Relaxed structures: Ta12RhAuSb2

Biaxial strain was applied to Ta12RhAuSb2 in the (001) plane. Positive strain is tensile. The atoms and the rest of the lattice relaxed, so that the only stress is the imposed one.

Ta12RhAuSb2 (Pmm2), relaxed in r2SCAN+SOC:
{"group": "Pmm2", "cell": {"a": 5.224, "b": 5.226, "c": 10.446}, "sites": [["Au", "1a", 0, 0, 0.5027], ["Rh", "1d", 0.5, 0.5, 0.7452], ["Sb", "1a", 0, 0, 0.001], ["Sb", "1d", 0.5, 0.5, 0.249], ["Ta", "1b", 0, 0.5, 0.1244], ["Ta", "1b", 0, 0.5, 0.3826], ["Ta", "1b", 0, 0.5, 0.6273], ["Ta", "1b", 0, 0.5, 0.8669], ["Ta", "2e", 0.2495, 0, 0.2503], ["Ta", "2e", 0.2539, 0, 0.7496], ["Ta", "2h", 0.5, 0.25, 0.5044], ["Ta", "2h", 0.5, 0.2512, 0.9961]]}

Ta12RhAuSb2 (Pmm2), -0.8% biaxial strain in the (001) plane, relaxed in r2SCAN:
{"group": "Pmm2", "cell": {"a": 5.185, "b": 5.186, "c": 10.498}, "sites": [["Au", "1a", 0, 0, 0.5026], ["Rh", "1d", 0.5, 0.5, 0.7453], ["Sb", "1a", 0, 0, 0.001], ["Sb", "1d", 0.5, 0.5, 0.2491], ["Ta", "1b", 0, 0.5, 0.1243], ["Ta", "1b", 0, 0.5, 0.3829], ["Ta", "1b", 0, 0.5, 0.6276], ["Ta", "1b", 0, 0.5, 0.8665], ["Ta", "2e", 0.249, 0, 0.25], ["Ta", "2e", 0.2538, 0, 0.7496], ["Ta", "2h", 0.5, 0.2502, 0.5045], ["Ta", "2h", 0.5, 0.2514, 0.9962]]}

Ta12RhAuSb2 (Pmm2), -0.8% biaxial strain in the (001) plane, relaxed in PBEsol:
{"group": "Pmm2", "cell": {"a": 5.153, "b": 5.154, "c": 10.445}, "sites": [["Au", "1a", 0, 0, 0.4983], ["Rh", "1d", 0.5, 0.5, 0.2534], ["Sb", "1a", 0, 0, 0.9988], ["Sb", "1d", 0.5, 0.5, 0.7509], ["Ta", "1c", 0.5, 0, 0.1333], ["Ta", "1c", 0.5, 0, 0.3725], ["Ta", "1c", 0.5, 0, 0.6175], ["Ta", "1c", 0.5, 0, 0.8758], ["Ta", "2f", 0.2503, 0.5, 0.4947], ["Ta", "2f", 0.2518, 0.5, 0.0045], ["Ta", "2g", 0, 0.2486, 0.7494], ["Ta", "2g", 0, 0.254, 0.2511]]}

Ta12RhAuSb2 (Pmm2), -0.8% biaxial strain in the (001) plane, relaxed in r2SCAN+SOC:
{"group": "Pmm2", "cell": {"a": 5.182, "b": 5.184, "c": 10.493}, "sites": [["Au", "1a", 0, 0, 0.5027], ["Rh", "1d", 0.5, 0.5, 0.7453], ["Sb", "1a", 0, 0, 0.001], ["Sb", "1d", 0.5, 0.5, 0.2491], ["Ta", "1b", 0, 0.5, 0.1243], ["Ta", "1b", 0, 0.5, 0.3828], ["Ta", "1b", 0, 0.5, 0.6274], ["Ta", "1b", 0, 0.5, 0.8667], ["Ta", "2e", 0.2489, 0, 0.2504], ["Ta", "2e", 0.2536, 0, 0.7496], ["Ta", "2h", 0.5, 0.2502, 0.5043], ["Ta", "2h", 0.5, 0.2516, 0.9962]]}

Ta12RhAuSb2 (Pmm2), -0.8% biaxial strain in the (001) plane, relaxed in HSE06:
{"group": "Pmm2", "cell": {"a": 5.181, "b": 5.185, "c": 10.484}, "sites": [["Au", "1a", 0, 0, 0.5033], ["Rh", "1d", 0.5, 0.5, 0.7433], ["Sb", "1a", 0, 0, 0.0012], ["Sb", "1d", 0.5, 0.5, 0.2488], ["Ta", "1b", 0, 0.5, 0.1246], ["Ta", "1b", 0, 0.5, 0.3834], ["Ta", "1b", 0, 0.5, 0.6276], ["Ta", "1b", 0, 0.5, 0.8662], ["Ta", "2e", 0.2497, 0, 0.2491], ["Ta", "2e", 0.2539, 0, 0.7506], ["Ta", "2h", 0.5, 0.2499, 0.5041], ["Ta", "2h", 0.5, 0.2505, 0.997]]}

Ta12RhAuSb2 (Pmm2), +0.8% biaxial strain in the (001) plane, relaxed in r2SCAN:
{"group": "Pmm2", "cell": {"a": 5.268, "b": 5.269, "c": 10.404}, "sites": [["Au", "1a", 0, 0, 0.5026], ["Rh", "1d", 0.5, 0.5, 0.7452], ["Sb", "1a", 0, 0, 0.001], ["Sb", "1d", 0.5, 0.5, 0.2489], ["Ta", "1b", 0, 0.5, 0.1247], ["Ta", "1b", 0, 0.5, 0.3825], ["Ta", "1b", 0, 0.5, 0.6273], ["Ta", "1b", 0, 0.5, 0.8668], ["Ta", "2e", 0.2502, 0, 0.25], ["Ta", "2e", 0.2543, 0, 0.7497], ["Ta", "2h", 0.5, 0.2498, 0.5046], ["Ta", "2h", 0.5, 0.2505, 0.9961]]}

Ta12RhAuSb2 (Pmm2), +0.8% biaxial strain in the (001) plane, relaxed in PBEsol:
{"group": "Pmm2", "cell": {"a": 5.236, "b": 5.237, "c": 10.346}, "sites": [["Au", "1a", 0, 0, 0.4984], ["Rh", "1d", 0.5, 0.5, 0.2535], ["Sb", "1a", 0, 0, 0.9987], ["Sb", "1d", 0.5, 0.5, 0.7511], ["Ta", "1c", 0.5, 0, 0.1328], ["Ta", "1c", 0.5, 0, 0.3727], ["Ta", "1c", 0.5, 0, 0.618], ["Ta", "1c", 0.5, 0, 0.8754], ["Ta", "2f", 0.2499, 0.5, 0.4946], ["Ta", "2f", 0.251, 0.5, 0.0046], ["Ta", "2g", 0, 0.2499, 0.7496], ["Ta", "2g", 0, 0.2545, 0.2509]]}

Ta12RhAuSb2 (Pmm2), +0.8% biaxial strain in the (001) plane, relaxed in r2SCAN+SOC:
{"group": "Pmm2", "cell": {"a": 5.265, "b": 5.268, "c": 10.4}, "sites": [["Au", "1a", 0, 0, 0.5026], ["Rh", "1d", 0.5, 0.5, 0.7452], ["Sb", "1a", 0, 0, 0.001], ["Sb", "1d", 0.5, 0.5, 0.249], ["Ta", "1b", 0, 0.5, 0.1245], ["Ta", "1b", 0, 0.5, 0.3824], ["Ta", "1b", 0, 0.5, 0.6272], ["Ta", "1b", 0, 0.5, 0.867], ["Ta", "2e", 0.2501, 0, 0.2504], ["Ta", "2e", 0.2541, 0, 0.7497], ["Ta", "2h", 0.5, 0.2498, 0.5044], ["Ta", "2h", 0.5, 0.2508, 0.996]]}

Ta12RhAuSb2 (Pmm2), +0.8% biaxial strain in the (001) plane, relaxed in HSE06:
{"group": "Pmm2", "cell": {"a": 5.265, "b": 5.268, "c": 10.397}, "sites": [["Au", "1a", 0, 0, 0.5033], ["Rh", "1d", 0.5, 0.5, 0.7433], ["Sb", "1a", 0, 0, 0.0011], ["Sb", "1d", 0.5, 0.5, 0.2487], ["Ta", "1b", 0, 0.5, 0.125], ["Ta", "1b", 0, 0.5, 0.3829], ["Ta", "1b", 0, 0.5, 0.6274], ["Ta", "1b", 0, 0.5, 0.8665], ["Ta", "2e", 0.2507, 0, 0.2491], ["Ta", "2e", 0.2543, 0, 0.7507], ["Ta", "2h", 0.5, 0.2495, 0.5042], ["Ta", "2h", 0.5, 0.2498, 0.9968]]}

Ta12RhAuSb2 (Pmm2), +1.6% biaxial strain in the (001) plane, relaxed in r2SCAN:
{"group": "Pmm2", "cell": {"a": 5.31, "b": 5.311, "c": 10.359}, "sites": [["Au", "1a", 0, 0, 0.5026], ["Rh", "1d", 0.5, 0.5, 0.7452], ["Sb", "1a", 0, 0, 0.0011], ["Sb", "1d", 0.5, 0.5, 0.2488], ["Ta", "1b", 0, 0.5, 0.1248], ["Ta", "1b", 0, 0.5, 0.3822], ["Ta", "1b", 0, 0.5, 0.6273], ["Ta", "1b", 0, 0.5, 0.8671], ["Ta", "2e", 0.2509, 0, 0.25], ["Ta", "2e", 0.2546, 0, 0.7498], ["Ta", "2h", 0.5, 0.2496, 0.5047], ["Ta", "2h", 0.5, 0.2501, 0.9959]]}

Ta12RhAuSb2 (Pmm2), +1.6% biaxial strain in the (001) plane, relaxed in PBEsol:
{"group": "Pmm2", "cell": {"a": 5.278, "b": 5.278, "c": 10.298}, "sites": [["Au", "1a", 0, 0, 0.4984], ["Rh", "1d", 0.5, 0.5, 0.2535], ["Sb", "1a", 0, 0, 0.9986], ["Sb", "1d", 0.5, 0.5, 0.7513], ["Ta", "1c", 0.5, 0, 0.1324], ["Ta", "1c", 0.5, 0, 0.3728], ["Ta", "1c", 0.5, 0, 0.6183], ["Ta", "1c", 0.5, 0, 0.8753], ["Ta", "2f", 0.2497, 0.5, 0.4946], ["Ta", "2f", 0.2505, 0.5, 0.0048], ["Ta", "2g", 0, 0.2507, 0.7495], ["Ta", "2g", 0, 0.2548, 0.2508]]}

Ta12RhAuSb2 (Pmm2), +1.6% biaxial strain in the (001) plane, relaxed in r2SCAN+SOC:
{"group": "Pmm2", "cell": {"a": 5.307, "b": 5.309, "c": 10.355}, "sites": [["Au", "1a", 0, 0, 0.5026], ["Rh", "1d", 0.5, 0.5, 0.7452], ["Sb", "1a", 0, 0, 0.0011], ["Sb", "1d", 0.5, 0.5, 0.2489], ["Ta", "1b", 0, 0.5, 0.1247], ["Ta", "1b", 0, 0.5, 0.3822], ["Ta", "1b", 0, 0.5, 0.6272], ["Ta", "1b", 0, 0.5, 0.8673], ["Ta", "2e", 0.2507, 0, 0.2504], ["Ta", "2e", 0.2543, 0, 0.7497], ["Ta", "2h", 0.5, 0.2496, 0.5045], ["Ta", "2h", 0.5, 0.2504, 0.9958]]}

Ta12RhAuSb2 (Pmm2), +1.6% biaxial strain in the (001) plane, relaxed in HSE06:
{"group": "Pmm2", "cell": {"a": 5.306, "b": 5.31, "c": 10.355}, "sites": [["Au", "1a", 0, 0, 0.5034], ["Rh", "1d", 0.5, 0.5, 0.7432], ["Sb", "1a", 0, 0, 0.0011], ["Sb", "1d", 0.5, 0.5, 0.2487], ["Ta", "1b", 0, 0.5, 0.1252], ["Ta", "1b", 0, 0.5, 0.3827], ["Ta", "1b", 0, 0.5, 0.6274], ["Ta", "1b", 0, 0.5, 0.8667], ["Ta", "2e", 0.2512, 0, 0.2491], ["Ta", "2e", 0.2546, 0, 0.7507], ["Ta", "2h", 0.5, 0.2493, 0.5043], ["Ta", "2h", 0.5, 0.2494, 0.9966]]}

Ta12RhAuSb2 (Pmm2), +1.6% biaxial strain in the (001) plane, other dimensions held, relaxed in r2SCAN:
{"group": "Pmm2", "cell": {"a": 5.31, "b": 5.311, "c": 10.45}, "sites": [["Au", "1a", 0, 0, 0.5027], ["Rh", "1d", 0.5, 0.5, 0.745], ["Sb", "1a", 0, 0, 0.0011], ["Sb", "1d", 0.5, 0.5, 0.2489], ["Ta", "1b", 0, 0.5, 0.1247], ["Ta", "1b", 0, 0.5, 0.3826], ["Ta", "1b", 0, 0.5, 0.6273], ["Ta", "1b", 0, 0.5, 0.8667], ["Ta", "2e", 0.2504, 0, 0.2499], ["Ta", "2e", 0.2544, 0, 0.7498], ["Ta", "2h", 0.5, 0.2497, 0.5049], ["Ta", "2h", 0.5, 0.2504, 0.9959]]}

Ta12RhAuSb2 (Pmm2), +1.6% biaxial strain in the (001) plane, other dimensions held, relaxed in PBEsol:
{"group": "Pmm2", "cell": {"a": 5.278, "b": 5.278, "c": 10.394}, "sites": [["Au", "1a", 0, 0, 0.4983], ["Rh", "1d", 0.5, 0.5, 0.2537], ["Sb", "1a", 0, 0, 0.9986], ["Sb", "1d", 0.5, 0.5, 0.7512], ["Ta", "1c", 0.5, 0, 0.1329], ["Ta", "1c", 0.5, 0, 0.3728], ["Ta", "1c", 0.5, 0, 0.6178], ["Ta", "1c", 0.5, 0, 0.8754], ["Ta", "2f", 0.2498, 0.5, 0.4944], ["Ta", "2f", 0.2508, 0.5, 0.0048], ["Ta", "2g", 0, 0.2501, 0.7495], ["Ta", "2g", 0, 0.2546, 0.2509]]}

Ta12RhAuSb2 (Pmm2), +1.6% biaxial strain in the (001) plane, other dimensions held, relaxed in r2SCAN+SOC:
{"group": "Pmm2", "cell": {"a": 5.307, "b": 5.309, "c": 10.446}, "sites": [["Au", "1a", 0, 0, 0.5027], ["Rh", "1d", 0.5, 0.5, 0.745], ["Sb", "1a", 0, 0, 0.0011], ["Sb", "1d", 0.5, 0.5, 0.2489], ["Ta", "1b", 0, 0.5, 0.1246], ["Ta", "1b", 0, 0.5, 0.3825], ["Ta", "1b", 0, 0.5, 0.6272], ["Ta", "1b", 0, 0.5, 0.867], ["Ta", "2e", 0.2502, 0, 0.2504], ["Ta", "2e", 0.2542, 0, 0.7497], ["Ta", "2h", 0.5, 0.2498, 0.5047], ["Ta", "2h", 0.5, 0.2507, 0.9958]]}

Ta12RhAuSb2 (Pmm2), +1.6% biaxial strain in the (001) plane, other dimensions held, relaxed in HSE06:
{"group": "Pmm2", "cell": {"a": 5.306, "b": 5.31, "c": 10.44}, "sites": [["Au", "1a", 0, 0, 0.5034], ["Rh", "1d", 0.5, 0.5, 0.743], ["Sb", "1a", 0, 0, 0.0011], ["Sb", "1d", 0.5, 0.5, 0.2487], ["Ta", "1b", 0, 0.5, 0.1251], ["Ta", "1b", 0, 0.5, 0.383], ["Ta", "1b", 0, 0.5, 0.6274], ["Ta", "1b", 0, 0.5, 0.8665], ["Ta", "2e", 0.2509, 0, 0.249], ["Ta", "2e", 0.2545, 0, 0.7507], ["Ta", "2h", 0.5, 0.2495, 0.5045], ["Ta", "2h", 0.5, 0.2496, 0.9967]]}
